Relaxed surfaces of BaRuO3 (P63/mmc)

Miller indices refer to the conventional cell with roughly a = 5.7 Å, c = 14.1 Å. A slab's termination, or an adsorbate's site, needn't be the most stable one. Unless it was free, the lattice is the bulk crystal's, which may come from another functional.

A (10-10) slab (24 Ba, 72 O and 24 Ru atoms, net moment 12.3 μB), relaxed in RPBE with the first 64 atoms held:
120
Lattice="11.6767 0 0 0 14.3855 0 0 0 25.9123" pbc="T T F"
O 2.919 10.869 6.749
O 8.758 10.869 6.749
Ba 0 11.245 6.776
Ba 5.838 11.245 6.776
Ru 0 7.398 7.222
Ru 5.838 7.398 7.222
O 1.576 8.318 7.183
O 4.262 8.318 7.183
O 7.415 8.318 7.183
O 10.101 8.318 7.183
O 1.531 13.176 7.665
O 4.307 13.176 7.665
O 7.369 13.176 7.665
O 10.146 13.176 7.665
O 0 5.798 8.151
O 5.838 5.798 8.151
Ru 2.919 9.436 8.166
Ru 8.758 9.436 8.166
Ru 2.919 12.082 8.313
Ru 8.758 12.082 8.313
Ba 2.919 1.045 8.415
Ba 8.758 1.045 8.415
O 0 1.217 8.529
O 5.838 1.217 8.529
Ba 2.919 5.763 8.516
Ba 8.758 5.763 8.516
O 1.538 10.667 9.009
O 4.3 10.667 9.009
O 7.377 10.667 9.009
O 10.138 10.667 9.009
O 1.384 3.571 9.296
O 4.455 3.571 9.296
O 7.222 3.571 9.296
O 10.293 3.571 9.296
O 2.919 8.28 9.896
O 8.758 8.28 9.896
Ru 0 2.319 9.999
Ru 5.838 2.319 9.999
Ru 0 4.869 10.002
Ru 5.838 4.869 10.002
Ba 0 13.205 10.048
Ba 5.838 13.205 10.048
O 2.919 13.155 10.133
O 8.758 13.155 10.133
Ba 0 8.65 10.183
Ba 5.838 8.65 10.183
O 1.48 6.071 10.753
O 4.358 6.071 10.753
O 7.319 6.071 10.753
O 10.196 6.071 10.753
O 1.493 1.182 10.921
O 4.346 1.182 10.921
O 7.331 1.182 10.921
O 10.184 1.182 10.921
O 0 3.688 11.628
O 5.838 3.688 11.628
Ru 2.919 7.185 11.602
Ru 8.758 7.185 11.602
Ba 2.919 10.767 11.629
Ba 8.758 10.767 11.629
Ba 2.919 3.574 11.783
Ba 8.758 3.574 11.783
Ru 2.919 14.378 11.81
Ru 8.758 14.378 11.81
O 0 10.888 11.787
O 5.838 10.878 11.786
O 1.496 8.38 12.491
O 4.345 8.372 12.49
O 7.331 8.372 12.49
O 10.181 8.38 12.491
O 1.481 13.277 12.667
O 4.353 13.252 12.661
O 7.323 13.253 12.661
O 10.195 13.277 12.667
Ba 0 1.471 13.232
Ba 5.838 1.454 13.232
O 2.918 5.96 13.281
O 8.759 5.96 13.281
Ba 0 6.026 13.357
Ba 5.838 6.008 13.37
Ru 0 9.528 13.411
Ru 5.838 9.508 13.415
Ru 0 12.084 13.414
Ru 5.838 12.057 13.413
O 2.952 1.11 13.486
O 8.725 1.11 13.486
O 1.387 10.781 14.115
O 4.458 10.757 14.123
O 7.219 10.757 14.123
O 10.291 10.781 14.116
O 1.541 3.462 14.415
O 4.299 3.48 14.409
O 7.378 3.48 14.409
O 10.136 3.463 14.415
O 0 8.427 14.879
O 5.839 8.402 14.883
Ba 2.894 12.94 14.91
Ba 8.783 12.94 14.91
Ba 2.92 8.237 14.996
Ba 8.757 8.238 14.997
Ru 2.916 4.887 15.104
Ru 8.76 4.887 15.104
Ru 2.936 2.234 15.251
Ru 8.741 2.235 15.251
O 0 12.988 15.3
O 5.838 12.985 15.26
O 1.525 5.987 15.742
O 10.152 5.988 15.743
O 4.303 5.981 15.754
O 7.373 5.981 15.754
O 1.644 1.028 16.13
O 10.034 1.029 16.13
Ru 5.839 0.186 16.197
Ru 0 0.271 16.17
O 4.301 1.162 16.258
O 7.377 1.161 16.258
Ba 5.838 4.043 16.643
Ba 0 4.088 16.637
O 2.913 3.669 16.668
O 8.763 3.669 16.669

A (10-10) slab with H added as an adsorbate (24 Ba, 1 H, 72 O and 24 Ru atoms, net moment 12.8 μB), relaxed in RPBE with the first 64 atoms held:
121
Lattice="11.6767 0 0 0 14.3855 0 0 0 25.9123" pbc="T T F"
O 2.919 10.869 6.749
O 8.758 10.869 6.749
Ba 0 11.245 6.776
Ba 5.838 11.245 6.776
Ru 0 7.398 7.222
Ru 5.838 7.398 7.222
O 1.576 8.318 7.183
O 4.262 8.318 7.183
O 7.415 8.318 7.183
O 10.101 8.318 7.183
O 1.531 13.176 7.665
O 4.307 13.176 7.665
O 7.369 13.176 7.665
O 10.146 13.176 7.665
O 0 5.798 8.151
O 5.838 5.798 8.151
Ru 2.919 9.436 8.166
Ru 8.758 9.436 8.166
Ru 2.919 12.082 8.313
Ru 8.758 12.082 8.313
Ba 2.919 1.045 8.415
Ba 8.758 1.045 8.415
O 0 1.217 8.529
O 5.838 1.217 8.529
Ba 2.919 5.763 8.516
Ba 8.758 5.763 8.516
O 1.538 10.667 9.009
O 4.3 10.667 9.009
O 7.377 10.667 9.009
O 10.138 10.667 9.009
O 1.384 3.571 9.296
O 4.455 3.571 9.296
O 7.222 3.571 9.296
O 10.293 3.571 9.296
O 2.919 8.28 9.896
O 8.758 8.28 9.896
Ru 0 2.319 9.999
Ru 5.838 2.319 9.999
Ru 0 4.869 10.002
Ru 5.838 4.869 10.002
Ba 0 13.205 10.048
Ba 5.838 13.205 10.048
O 2.919 13.155 10.133
O 8.758 13.155 10.133
Ba 0 8.65 10.183
Ba 5.838 8.65 10.183
O 1.48 6.071 10.753
O 4.358 6.071 10.753
O 7.319 6.071 10.753
O 10.196 6.071 10.753
O 1.493 1.182 10.921
O 4.346 1.182 10.921
O 7.331 1.182 10.921
O 10.184 1.182 10.921
O 0 3.688 11.628
O 5.838 3.688 11.628
Ru 2.919 7.185 11.602
Ru 8.758 7.185 11.602
Ba 2.919 10.767 11.629
Ba 8.758 10.767 11.629
Ba 2.919 3.574 11.783
Ba 8.758 3.574 11.783
Ru 2.919 14.378 11.81
Ru 8.758 14.378 11.81
O 0.002 10.867 11.773
O 5.839 10.878 11.784
O 1.478 8.331 12.549
O 10.201 8.331 12.547
O 4.34 8.378 12.486
O 7.338 8.378 12.486
O 4.353 13.248 12.661
O 7.325 13.247 12.66
O 1.481 13.298 12.666
O 10.198 13.3 12.665
Ba 5.838 1.449 13.233
Ba 0 1.475 13.233
O 2.94 5.944 13.279
O 8.737 5.945 13.279
Ba -0.001 5.991 13.349
Ru 0 9.572 13.336
Ba 5.838 5.979 13.36
Ru 5.838 9.511 13.405
Ru 0 12.114 13.411
Ru 5.839 12.052 13.416
O 2.969 1.109 13.484
O 8.707 1.109 13.484
O 1.38 10.797 14.084
O 4.452 10.753 14.121
O 7.223 10.753 14.122
O 10.293 10.797 14.08
O 1.539 3.452 14.409
O 4.308 3.475 14.417
O 7.369 3.475 14.417
O 10.138 3.453 14.409
O 5.838 8.389 14.873
Ba 2.897 12.948 14.911
Ba 8.781 12.948 14.91
Ba 3.004 8.205 14.98
Ba 8.671 8.206 14.982
Ru 2.917 4.87 15.106
Ru 8.76 4.871 15.106
O -0.001 8.543 15.118
Ru 8.737 2.225 15.25
Ru 2.94 2.225 15.25
O 0.001 12.946 15.339
O 5.839 12.978 15.264
O 1.521 5.975 15.726
O 10.154 5.979 15.726
O 4.304 5.969 15.763
O 7.372 5.968 15.764
H 11.67 9.279 15.753
O 1.659 0.984 16.123
O 10.017 0.984 16.122
Ru 5.839 0.181 16.202
Ru 0 0.263 16.166
O 4.297 1.154 16.26
O 7.379 1.156 16.261
Ba 5.839 4.03 16.646
Ba 0 4.073 16.629
O 2.901 3.655 16.673
O 8.777 3.656 16.673

A (10-10) slab with H added as an adsorbate (24 Ba, 1 H, 72 O and 24 Ru atoms, net moment 11.4 μB), relaxed in RPBE with the first 64 atoms held:
121
Lattice="11.6767 0 0 0 14.3855 0 0 0 25.9123" pbc="T T F"
O 2.919 10.869 6.749
O 8.758 10.869 6.749
Ba 0 11.245 6.776
Ba 5.838 11.245 6.776
Ru 0 7.398 7.222
Ru 5.838 7.398 7.222
O 1.576 8.318 7.183
O 4.262 8.318 7.183
O 7.415 8.318 7.183
O 10.101 8.318 7.183
O 1.531 13.176 7.665
O 4.307 13.176 7.665
O 7.369 13.176 7.665
O 10.146 13.176 7.665
O 0 5.798 8.151
O 5.838 5.798 8.151
Ru 2.919 9.436 8.166
Ru 8.758 9.436 8.166
Ru 2.919 12.082 8.313
Ru 8.758 12.082 8.313
Ba 2.919 1.045 8.415
Ba 8.758 1.045 8.415
O 0 1.217 8.529
O 5.838 1.217 8.529
Ba 2.919 5.763 8.516
Ba 8.758 5.763 8.516
O 1.538 10.667 9.009
O 4.3 10.667 9.009
O 7.377 10.667 9.009
O 10.138 10.667 9.009
O 1.384 3.571 9.296
O 4.455 3.571 9.296
O 7.222 3.571 9.296
O 10.293 3.571 9.296
O 2.919 8.28 9.896
O 8.758 8.28 9.896
Ru 0 2.319 9.999
Ru 5.838 2.319 9.999
Ru 0 4.869 10.002
Ru 5.838 4.869 10.002
Ba 0 13.205 10.048
Ba 5.838 13.205 10.048
O 2.919 13.155 10.133
O 8.758 13.155 10.133
Ba 0 8.65 10.183
Ba 5.838 8.65 10.183
O 1.48 6.071 10.753
O 4.358 6.071 10.753
O 7.319 6.071 10.753
O 10.196 6.071 10.753
O 1.493 1.182 10.921
O 4.346 1.182 10.921
O 7.331 1.182 10.921
O 10.184 1.182 10.921
O 0 3.688 11.628
O 5.838 3.688 11.628
Ru 2.919 7.185 11.602
Ru 8.758 7.185 11.602
Ba 2.919 10.767 11.629
Ba 8.758 10.767 11.629
Ba 2.919 3.574 11.783
Ba 8.758 3.574 11.783
Ru 2.919 14.378 11.81
Ru 8.758 14.378 11.81
O 0.004 10.89 11.785
O 5.832 10.878 11.789
O 1.503 8.38 12.492
O 4.35 8.366 12.49
O 7.34 8.395 12.463
O 10.186 8.383 12.484
O 7.331 13.247 12.659
O 1.479 13.282 12.668
O 4.358 13.256 12.669
O 10.199 13.296 12.687
Ba 5.837 1.441 13.223
Ba 0.002 1.465 13.228
O 2.924 5.957 13.282
O 8.71 6.019 13.333
Ba 5.858 5.997 13.363
Ba 11.673 6.027 13.355
Ru 0.016 9.538 13.405
Ru 5.84 9.506 13.41
Ru 0.002 12.09 13.417
Ru 5.844 12.054 13.418
O 2.947 1.107 13.478
O 8.674 1.161 13.464
O 7.226 10.748 14.125
O 1.398 10.788 14.114
O 4.467 10.753 14.136
O 10.292 10.779 14.118
O 1.541 3.464 14.407
O 4.286 3.458 14.392
O 10.168 3.464 14.405
O 7.338 3.564 14.51
Ba 8.81 8.298 14.907
O 0.002 8.421 14.866
O 5.866 8.368 14.856
Ba 2.885 12.937 14.916
Ba 8.789 12.93 14.918
Ba 2.937 8.225 14.989
Ru 2.923 4.882 15.082
Ru 2.925 2.207 15.244
Ru 8.837 4.803 15.174
Ru 8.73 2.277 15.256
O -0.001 12.969 15.318
O 5.868 12.976 15.263
O 4.346 5.938 15.738
O 1.544 5.991 15.745
O 10.153 5.978 15.78
O 1.654 0.97 16.126
O 9.994 0.984 16.082
O 7.447 6.041 16.134
Ru 5.84 0.182 16.187
Ru 11.662 0.275 16.158
O 4.305 1.163 16.27
O 7.364 1.196 16.263
Ba 0.062 4.067 16.642
O 2.907 3.653 16.659
Ba 5.709 3.898 16.657
O 8.843 3.621 16.754
H 7.864 6.136 17.008
